Relaxed structures from a DFT study of interstitial Cu at the antiphase boundary on (110) in SiC (F-43m)

They can include metastable forms and reference structures, such as a clean host or a free molecule. Learned potentials proposed many of the starting structures, and made any amorphous part.

A guest at one site (C176CuSi176, charge +1), relaxed in r2SCAN:
353
Lattice="6.1609 -8.7129 0 6.1609 8.7129 0 0 0 34.0665" pbc="T T T"
Si 4.621 -6.322 0.688
Si 7.701 -6.322 0.691
C 6.161 -5.233 0.694
Si 1.54 -1.966 0.687
Si 4.621 -1.965 0.689
Si 7.701 -1.965 0.69
Si 10.782 -1.965 0.689
C 3.081 -0.877 0.692
C 6.161 -0.876 0.691
C 9.242 -0.876 0.691
Si 4.621 2.391 0.688
Si 7.701 2.391 0.687
C 3.08 3.48 0.694
C 6.161 3.48 0.69
C 9.242 3.48 0.69
C 6.161 7.835 0.692
Si 6.161 -8.499 2.236
Si 3.081 -4.143 2.235
Si 6.161 -4.142 2.237
Si 9.241 -4.142 2.237
C 4.621 -3.056 2.216
C 7.701 -3.055 2.217
Si 3.081 0.214 2.236
Si 6.161 0.214 2.236
Si 9.242 0.214 2.236
C 1.54 1.3 2.218
C 4.621 1.301 2.216
C 7.701 1.301 2.215
C 10.782 1.301 2.216
Si 6.161 4.57 2.235
C 4.621 5.657 2.216
C 7.701 5.657 2.215
Si 4.621 -6.324 3.749
Si 7.701 -6.324 3.75
Si 1.54 -1.968 3.748
Si 4.621 -1.967 3.749
Si 7.701 -1.967 3.749
Si 10.782 -1.967 3.749
Si 4.621 2.389 3.749
Si 7.701 2.389 3.748
C 6.161 -5.238 3.784
C 3.081 -0.882 3.783
C 6.161 -0.881 3.783
C 9.242 -0.881 3.783
C 3.081 3.475 3.784
C 6.161 3.475 3.782
C 9.242 3.475 3.782
C 6.161 7.831 3.783
Si 6.161 -8.498 5.333
Si 3.081 -4.142 5.333
Si 6.161 -4.142 5.334
Si 9.242 -4.142 5.334
C 4.621 -3.061 5.258
C 7.701 -3.061 5.258
Si 3.081 0.214 5.333
Si 6.161 0.215 5.333
Si 9.242 0.215 5.333
C 1.54 1.295 5.258
C 4.621 1.295 5.258
C 7.701 1.295 5.257
C 10.782 1.295 5.258
Si 6.161 4.571 5.333
C 4.621 5.652 5.258
C 7.701 5.651 5.257
Si 4.621 -6.336 6.78
Si 7.701 -6.336 6.78
Si 1.54 -1.98 6.78
Si 4.621 -1.98 6.78
Si 7.701 -1.98 6.78
Si 10.782 -1.98 6.78
Si 4.621 2.376 6.78
Si 7.701 2.376 6.78
C 6.161 -5.244 6.91
C 3.081 -0.888 6.91
C 6.161 -0.887 6.91
C 9.242 -0.887 6.91
C 3.081 3.469 6.91
C 6.161 3.469 6.91
C 9.242 3.469 6.91
C 6.161 7.825 6.91
C 6.161 -4.558 8.394
C 3.081 -0.201 8.394
C 6.161 -0.201 8.394
C 9.242 -0.201 8.394
C 3.081 4.155 8.394
C 6.161 4.155 8.394
C 9.242 4.155 8.394
C 6.161 8.511 8.394
Si 4.621 -3.465 8.522
Si 7.701 -3.464 8.522
Si 1.54 0.892 8.521
Si 4.621 0.892 8.522
Si 7.701 0.892 8.523
Si 10.782 0.892 8.522
Si 4.621 5.248 8.522
Si 7.701 5.248 8.522
Si 6.161 -5.659 9.968
C 4.621 -2.383 10.046
C 7.701 -2.383 10.046
Si 3.081 -1.303 9.968
Si 6.161 -1.303 9.969
Si 9.242 -1.303 9.969
C 1.54 1.973 10.045
C 4.621 1.973 10.046
C 7.701 1.973 10.047
C 10.782 1.973 10.046
Si 3.081 3.054 9.968
Si 6.161 3.053 9.969
Si 9.242 3.053 9.969
C 4.621 6.329 10.046
C 7.701 6.329 10.046
Si 6.161 7.41 9.968
C 6.161 -4.563 11.52
C 3.081 -0.207 11.52
C 6.161 -0.207 11.522
C 9.241 -0.207 11.522
C 3.081 4.15 11.52
C 6.161 4.149 11.522
C 9.242 4.149 11.522
C 6.161 8.506 11.52
Si 4.621 -3.478 11.553
Si 7.701 -3.477 11.553
Si 1.54 0.878 11.551
Si 4.621 0.879 11.553
Si 7.701 0.879 11.555
Si 10.782 0.879 11.553
Si 4.621 5.235 11.553
Si 7.701 5.235 11.554
Si 6.161 -5.659 13.063
C 4.621 -2.389 13.088
C 7.701 -2.388 13.088
Si 3.081 -1.303 13.065
Si 6.161 -1.302 13.067
Si 9.241 -1.302 13.067
C 1.54 1.967 13.084
C 4.621 1.967 13.088
C 7.701 1.968 13.09
C 10.782 1.967 13.088
Si 3.08 3.054 13.063
Si 6.161 3.054 13.067
Si 9.242 3.054 13.067
C 4.621 6.324 13.088
C 7.701 6.323 13.088
Si 6.161 7.41 13.065
C 6.161 -4.567 14.609
Si 4.621 -3.479 14.613
Si 7.701 -3.479 14.614
C 3.081 -0.212 14.611
C 6.161 -0.211 14.614
C 9.241 -0.211 14.614
Si 1.54 0.876 14.608
Si 4.621 0.877 14.614
Si 7.701 0.878 14.617
Si 10.781 0.877 14.614
C 3.08 4.146 14.609
C 6.161 4.145 14.615
C 9.242 4.145 14.615
Si 4.621 5.234 14.613
Si 7.701 5.233 14.615
C 6.161 8.501 14.611
Si 6.161 -5.661 16.139
Si 3.081 -1.305 16.146
Si 6.161 -1.303 16.15
Si 9.241 -1.303 16.15
C 1.54 1.965 16.144
Si 3.08 3.052 16.139
Si 6.161 7.408 16.146
C 4.621 -2.391 16.154
C 7.701 -2.39 16.156
C 4.621 1.965 16.155
C 7.701 1.965 16.159
C 10.781 1.965 16.155
Si 6.161 3.053 16.15
Si 9.241 3.053 16.15
C 4.62 6.322 16.154
C 7.701 6.321 16.156
C 6.161 -4.57 17.685
Si 4.621 -3.482 17.681
Si 7.701 -3.481 17.682
C 3.081 -0.214 17.693
C 6.162 -0.214 17.701
C 9.24 -0.214 17.701
Si 1.54 0.872 17.666
Si 4.622 0.874 17.682
Si 7.701 0.878 17.689
Si 10.78 0.874 17.682
C 3.08 4.143 17.685
C 6.16 4.143 17.7
C 9.242 4.143 17.7
Si 4.621 5.231 17.681
Si 7.701 5.231 17.685
C 6.16 8.498 17.693
Si 6.16 -5.666 19.206
C 4.622 -2.393 19.219
C 7.701 -2.397 19.229
Si 3.084 -1.313 19.224
Si 6.163 -1.307 19.235
Si 9.239 -1.307 19.235
C 1.54 1.96 19.201
C 4.622 1.963 19.224
C 7.701 1.966 19.231
C 10.78 1.963 19.224
Si 3.082 3.046 19.206
Si 6.162 3.054 19.239
Si 9.24 3.054 19.239
C 4.619 6.32 19.219
C 7.701 6.318 19.224
Si 6.157 7.4 19.224
Si 4.609 -3.467 20.749
Si 1.54 0.831 20.693
Si 4.63 0.859 20.739
Si 10.772 0.859 20.739
Si 4.633 5.246 20.749
C 6.151 -4.555 20.757
Si 7.701 -3.474 20.76
C 3.089 -0.227 20.782
C 6.166 -0.215 20.794
C 9.237 -0.215 20.794
Si 7.701 0.879 20.759
C 6.162 4.149 20.801
C 9.24 4.149 20.801
C 3.09 4.158 20.757
Si 7.701 5.238 20.759
C 6.152 8.486 20.782
Si 6.064 -5.694 22.21
C 1.54 1.885 22.175
Si 3.177 3.019 22.21
C 4.624 -2.387 22.279
C 7.701 -2.368 22.276
Si 3.082 -1.306 22.345
C 4.658 1.945 22.267
C 10.744 1.945 22.267
C 7.701 1.967 22.282
C 4.617 6.326 22.279
C 7.701 6.329 22.281
Si 6.159 7.406 22.345
Si 6.154 -1.289 22.354
Si 9.248 -1.289 22.354
Si 6.179 3.058 22.353
Si 9.223 3.058 22.353
Cu 7.701 -5.589 23.663
Si 4.589 -3.443 23.818
Si 1.54 0.826 23.797
Si 4.62 0.904 23.823
Si 7.701 0.902 23.819
Si 10.782 0.904 23.823
Si 4.652 5.27 23.818
Si 7.701 5.255 23.814
Si 7.701 -3.311 23.859
C 3.089 -0.206 23.947
C 6.167 4.155 23.94
C 9.236 4.155 23.94
C 6.152 8.507 23.947
C 6.125 -4.478 24.031
C 6.158 -0.192 23.951
C 9.244 -0.192 23.951
C 3.116 4.235 24.031
C 3.078 -0.88 25.444
C 6.149 -0.865 25.447
C 9.253 -0.865 25.447
C 6.163 3.479 25.435
C 9.239 3.479 25.434
C 6.163 7.832 25.444
C 6.137 -5.212 25.524
C 3.104 3.501 25.524
Si 4.615 -6.325 25.584
Si 1.54 -1.979 25.573
Si 4.616 -1.97 25.579
Si 10.786 -1.97 25.579
Si 7.701 -1.922 25.622
Si 4.626 2.388 25.584
Si 7.701 2.384 25.57
Si 7.701 -6.326 25.725
Si 6.149 -8.507 27.04
Si 3.08 -4.134 27.027
Si 3.093 0.206 27.04
Si 6.157 0.229 27.036
Si 9.245 0.229 27.036
Si 6.161 4.579 27.027
Si 6.152 -4.112 27.074
Si 9.25 -4.112 27.074
C 4.614 -3.041 27.107
C 7.701 -3.041 27.113
C 4.618 1.306 27.103
C 7.701 1.306 27.095
C 10.784 1.306 27.103
C 4.627 5.672 27.107
C 7.701 5.66 27.096
C 1.54 1.267 27.15
Si 4.621 -6.316 28.624
C 6.163 -5.229 28.597
Si 1.54 -1.965 28.619
Si 4.62 -1.958 28.627
Si 7.701 -1.952 28.633
Si 10.783 -1.958 28.627
C 3.081 -0.878 28.585
C 6.16 -0.87 28.581
C 9.243 -0.87 28.581
Si 4.62 2.397 28.624
Si 7.701 2.396 28.616
C 3.078 3.484 28.597
C 6.16 3.482 28.574
C 9.242 3.482 28.574
C 6.161 7.835 28.585
Si 7.701 -6.315 28.652
Si 6.16 -8.496 30.142
Si 3.081 -4.139 30.135
C 4.621 -3.051 30.149
Si 3.081 0.217 30.142
Si 6.161 0.221 30.138
Si 9.242 0.221 30.138
C 4.62 1.307 30.148
C 7.701 1.308 30.144
C 10.783 1.307 30.148
Si 6.16 4.574 30.135
C 4.62 5.662 30.149
C 7.701 5.66 30.145
Si 6.162 -4.136 30.15
Si 9.241 -4.136 30.15
C 7.701 -3.048 30.153
C 1.54 1.303 30.162
Si 4.621 -6.319 31.687
Si 7.701 -6.319 31.696
C 6.162 -5.231 31.681
Si 1.54 -1.965 31.685
Si 4.621 -1.963 31.687
Si 7.701 -1.96 31.69
Si 10.781 -1.963 31.687
C 3.081 -0.876 31.675
C 6.161 -0.873 31.674
C 9.242 -0.873 31.674
Si 4.62 2.394 31.687
Si 7.701 2.394 31.684
C 3.08 3.482 31.681
C 6.161 3.482 31.671
C 9.242 3.482 31.671
C 6.161 7.837 31.675
Si 6.161 -8.498 33.222
Si 3.081 -4.141 33.219
Si 6.161 -4.14 33.225
Si 9.241 -4.14 33.225
C 4.621 -3.053 33.216
C 7.701 -3.052 33.218
Si 3.081 0.215 33.222
Si 6.161 0.216 33.221
Si 9.242 0.216 33.221
C 1.54 1.302 33.221
C 4.62 1.303 33.216
C 7.701 1.304 33.214
C 10.782 1.303 33.216
Si 6.161 4.572 33.219
C 4.621 5.66 33.216
C 7.701 5.659 33.214
